Relaxed structures: In0.4375Ga0.5625As0.6875P0.3125/In0.4375Al0.5625P on GaAs0.9375P0.0625(001)

Each layer is strained to the substrate's lattice, and an alloy is one quasirandom cell.

Bulk In0.4375Ga0.5625As0.6875P0.3125, strained in its (001) plane (11 As, 9 Ga, 7 In and 5 P atoms), relaxed in r2SCAN+rVV10:
32
Lattice="7.9733 0 0 0 7.9733 0 0 0 11.81" pbc="T T T"
In 7.963 0.039 0.732
Ga 3.96 3.995 0.722
Ga 3.984 7.964 0.695
Ga 0.035 3.94 0.761
P 5.974 3.979 1.989
P 5.862 0.002 2.117
P 2.011 3.884 2.102
As 2.097 0.111 2.24
In 5.917 2.042 3.613
Ga 2.058 2.099 3.648
In 2.006 5.895 3.628
In 5.959 5.928 3.582
As 0.097 2.088 5.102
P 3.887 2.117 5.126
As 7.957 5.885 5.225
As 3.997 5.884 5.251
In 3.944 0.09 6.639
Ga 3.958 3.916 6.638
In 0.044 0.031 6.691
Ga 0.032 3.952 6.682
As 5.957 3.88 8.029
As 2.025 3.983 8.147
As 5.963 0.096 8.239
As 2.015 7.958 8.358
Ga 2.015 2.04 9.642
Ga 5.958 2.055 9.627
Ga 2.065 5.918 9.693
In 5.913 5.911 9.661
As 7.968 2.106 10.994
As 3.991 2.017 11.084
As 0.096 5.863 11.108
P 3.892 5.958 11.198

Bulk In0.4375Al0.5625P, strained in its (001) plane (9 Al, 7 In and 16 P atoms), relaxed in r2SCAN+rVV10:
32
Lattice="7.9733 0 0 0 7.9733 0 0 0 11.2839" pbc="T T T"
Al 4.018 4.015 0.758
In 7.936 4.023 0.761
Al 4.02 7.94 0.768
In 7.939 7.936 0.761
P 2.099 4.098 2.119
P 2.09 7.864 2.143
P 5.865 3.986 2.231
P 5.88 7.972 2.255
Al 2.04 5.965 3.546
In 2.045 2.008 3.554
Al 5.933 2.008 3.56
Al 5.934 5.965 3.553
P -0.001 5.882 4.8
P 7.867 2.091 4.91
P 3.988 5.979 4.935
P 4.102 1.992 5.047
Al 4.014 4.018 6.299
Al 7.938 4.021 6.283
Al 4.018 7.941 6.3
In 7.935 7.94 6.292
P 1.998 3.988 7.549
P 2.1 0.002 7.64
P 5.966 4.1 7.665
P 5.864 7.866 7.756
In 2.055 2.017 9.141
In 5.925 2.016 9.14
In 2.052 5.959 9.141
Al 5.932 5.963 9.142
P 7.871 5.979 10.462
P 0.004 1.994 10.578
P 4.104 5.968 10.668
P 3.99 1.999 10.783

A superlattice of the two layers (14 Al, 15 As, 13 Ga, 21 In and 33 P atoms), relaxed in r2SCAN:
96
Lattice="7.9733 0 0 0 7.9733 0 0 0 34.6434" pbc="T T T"
Ga 4.032 0 0.739
In 7.947 0.007 0.695
Ga 0.006 3.975 0.668
Ga 3.996 3.982 0.716
P 1.994 3.901 2.033
P 5.997 3.994 1.992
As 2.087 0.103 2.205
P 5.896 7.971 2.156
Ga 2.047 2.108 3.6
In 5.942 2.055 3.615
In 2.004 5.89 3.601
In 5.972 5.923 3.603
As 0.115 2.093 5.1
P 3.88 2.122 5.095
As 0.003 5.882 5.227
As 3.986 5.885 5.241
In 3.94 0.097 6.63
Ga 3.954 3.913 6.627
In 0.051 0.032 6.687
Ga 0.04 3.952 6.682
As 5.961 3.881 8.02
As 2.025 3.982 8.145
As 5.967 0.099 8.235
As 2.015 7.958 8.363
Ga 2.007 2.045 9.642
Ga 5.966 2.061 9.628
Ga 2.059 5.912 9.699
In 5.924 5.908 9.663
As 7.971 2.116 11.016
As 3.988 2.027 11.066
As 0.1 5.848 11.14
P 3.892 5.944 11.189
Ga 3.955 3.987 12.539
Ga 3.979 7.966 12.46
In 7.97 0.04 12.555
Ga 0.042 3.931 12.635
P 5.945 3.966 13.836
P 5.834 0.014 13.883
As 2.128 0.114 14.033
P 2.045 3.871 13.98
In 5.857 2.004 15.439
In 5.895 5.966 15.364
Ga 2.115 2.049 15.517
In 2.065 5.927 15.46
As 0.074 1.998 16.837
As 7.932 5.978 16.914
P 3.909 2.007 17.095
As 4.022 5.974 17.156
Al 3.979 0.049 18.498
In 7.96 0.018 18.502
Al 3.985 3.942 18.49
In 7.942 3.967 18.511
P 2.094 4.066 19.884
P 2.086 7.9 19.915
P 5.869 0.034 19.964
P 5.849 3.956 19.953
Al 5.926 2.007 21.317
Al 2.038 5.966 21.278
Al 5.92 5.969 21.252
In 2.037 2.012 21.355
P 7.957 5.882 22.521
P 7.849 2.09 22.681
P 3.99 5.981 22.667
P 4.107 1.992 22.819
Al 7.929 4.031 24.03
In 7.926 7.928 24.043
Al 4.015 4.026 24.05
Al 4.017 7.935 24.054
P 1.993 3.994 25.299
P 5.964 4.105 25.421
P 2.094 7.972 25.392
P 5.86 7.863 25.515
In 2.053 2.019 26.896
In 5.927 2.018 26.896
In 2.05 5.96 26.9
Al 5.932 5.962 26.9
P 7.868 5.976 28.222
P 0.003 1.995 28.346
P 4.106 5.967 28.422
P 3.992 1.999 28.547
Al 4.02 4.022 29.804
In 7.933 4.028 29.816
Al 4.027 7.932 29.812
In 7.933 7.93 29.809
P 2.104 4.112 31.165
P 2.095 7.844 31.177
P 5.859 4 31.29
P 5.878 7.959 31.317
In 2.056 1.999 32.556
Al 5.931 2.011 32.599
Al 2.046 5.968 32.614
Al 5.935 5.961 32.645
P 7.89 2.084 33.902
P 0.017 5.888 33.884
P 3.978 5.984 34.032
P 4.085 1.986 34.066
